Relaxed crystal structures

Zr4SiAs (P4/mcc), relaxed in r2SCAN:
{"group": "P4/mcc", "cell": {"a": 6.591, "c": 5.409}, "sites": [["Zr", "8m", 0.1555, 0.3394, 0], ["Si", "2a", 0, 0, 0.25], ["As", "2c", 0.5, 0.5, 0.25]]}

Zr4SiAs (Pmc21), relaxed in r2SCAN:
{"group": "Pmc2_1", "cell": {"a": 3.829, "b": 8.755, "c": 7.106}, "sites": [["Zr", "2a", 0, 0.4141, 0.03], ["Zr", "2a", 0, 0.814, 0.122], ["Si", "2a", 0, 0.8861, 0.7296], ["Zr", "2b", 0.5, 0.0795, 0.9433], ["Zr", "2b", 0.5, 0.692, 0.8487], ["As", "2b", 0.5, 0.6111, 0.2394]]}

ZrBi (Cmcm), relaxed in LDA:
{"group": "Cmcm", "cell": {"a": 3.787, "b": 10.639, "c": 14.251}, "sites": [["Zr", "4c", 0, 0.1084, 0.25], ["Zr", "8f", 0, 0.4282, 0.11], ["Bi", "4c", 0, 0.8225, 0.25], ["Bi", "8f", 0, 0.1415, 0.0498]]}

Zr3SiO (Cmcm), relaxed in r2SCAN:
{"group": "Cmcm", "cell": {"a": 3.508, "b": 11.067, "c": 8.499}, "sites": [["Zr", "4c", 0, 0.0593, 0.25], ["Zr", "8f", 0, 0.3619, 0.0549], ["Si", "4c", 0, 0.7442, 0.25], ["O", "4a", 0, 0, 0]]}

Zr5Sb4 (I4/m), relaxed in r2SCAN:
{"group": "I4/m", "cell": {"a": 11.187, "c": 3.894}, "sites": [["Zr", "2a", 0, 0, 0], ["Zr", "8h", 0.3008, 0.3836, 0], ["Sb", "8h", 0.0688, 0.2653, 0]]}
